Relaxed crystal structures

CaHBO3 (P21), relaxed in r2SCAN:
{"group": "P2_1", "cell": {"a": 6.705, "b": 5.417, "c": 3.545, "beta": 93.52}, "sites": [["Ca", "2a", 0.1442, 0.25, 0.2531], ["O", "2a", 0.1914, 0.5306, 0.7676], ["O", "2a", 0.1707, 0.9687, 0.7639], ["B", "2a", 0.2749, 0.7555, 0.7306], ["O", "2a", 0.4759, 0.7697, 0.6252], ["H", "2a", 0.4997, 0.939, 0.5454]]}

CaH2B2O5 (I-42m), relaxed in r2SCAN:
{"group": "I-42m", "cell": {"a": 6.791, "c": 8.105}, "sites": [["Ca", "4d", 0, 0.5, 0.25], ["H", "8i", 0.1551, 0.1551, 0.2957], ["B", "8i", 0.1294, 0.1294, 0.9012], ["O", "4e", 0, 0, 0.2023], ["O", "8f", 0.2589, 0, 0], ["O", "8i", 0.2419, 0.2419, 0.7811]]}

CaB2O4 (C2), relaxed in r2SCAN:
{"group": "C2", "cell": {"a": 4.418, "b": 7.636, "c": 7.5, "beta": 91.71}, "sites": [["Ca", "2a", 0, 0.022, 0], ["Ca", "2b", 0, 0.0342, 0.5], ["O", "2a", 0, 0.4067, 0], ["O", "2b", 0, 0.7378, 0.5], ["O", "4c", 0.1574, 0.1963, 0.2429], ["O", "4c", 0.5804, 0.0025, 0.2998], ["O", "4c", 0.1542, 0.8104, 0.208], ["B", "4c", 0.478, 0.1855, 0.3075], ["B", "4c", 0.4773, 0.8527, 0.193]]}

CaB2O4 (Ima2), relaxed in r2SCAN:
{"group": "Ima2", "cell": {"a": 7.322, "b": 7.661, "c": 4.482}, "sites": [["Ca", "4b", 0.25, 0.0056, 0], ["B", "8c", 0.0512, 0.6674, 0.0059], ["O", "4a", 0, 0, 0.6409], ["O", "4b", 0.25, 0.6704, 0.9874], ["O", "8c", 0.0204, 0.1898, 0.2007]]}
